Relaxed crystal structures

PmAgGa3 (I-4m2), relaxed in r2SCAN+rVV10:
{"group": "I-4m2", "cell": {"a": 4.218, "c": 10.835}, "sites": [["Pm", "2a", 0, 0, 0], ["Ag", "2c", 0, 0.5, 0.25], ["Ga", "2d", 0, 0.5, 0.75], ["Ga", "4e", 0, 0, 0.3882]]}

SmPdGa3 (I-4m2), relaxed in r2SCAN+rVV10:
{"group": "I-4m2", "cell": {"a": 4.147, "c": 10.706}, "sites": [["Sm", "2a", 0, 0, 0], ["Pd", "2c", 0, 0.5, 0.25], ["Ga", "2d", 0, 0.5, 0.75], ["Ga", "4e", 0, 0, 0.3861]]}

TbAgAl3 (I-4m2), relaxed in r2SCAN+rVV10:
{"group": "I-4m2", "cell": {"a": 4.157, "c": 11.216}, "sites": [["Tb", "2a", 0, 0, 0], ["Ag", "2c", 0, 0.5, 0.25], ["Al", "2d", 0, 0.5, 0.75], ["Al", "4e", 0, 0, 0.3897]]}

SrCdGa3 (I-4m2), relaxed in r2SCAN+rVV10:
{"group": "I-4m2", "cell": {"a": 4.414, "c": 11.165}, "sites": [["Sr", "2a", 0, 0, 0], ["Cd", "2c", 0, 0.5, 0.25], ["Ga", "2d", 0, 0.5, 0.75], ["Ga", "4e", 0, 0, 0.3884]]}

NaGa4 (I4/mmm), relaxed in r2SCAN+rVV10:
{"group": "I4/mmm", "cell": {"a": 4.167, "c": 11.114}, "sites": [["Na", "2a", 0, 0, 0], ["Ga", "4d", 0, 0.5, 0.25], ["Ga", "4e", 0, 0, 0.3895]]}

NdPtGa3 (I-4m2), relaxed in r2SCAN+rVV10:
{"group": "I-4m2", "cell": {"a": 4.179, "c": 10.705}, "sites": [["Nd", "2a", 0, 0, 0], ["Pt", "2c", 0, 0.5, 0.25], ["Ga", "2d", 0, 0.5, 0.75], ["Ga", "4e", 0, 0, 0.3852]]}
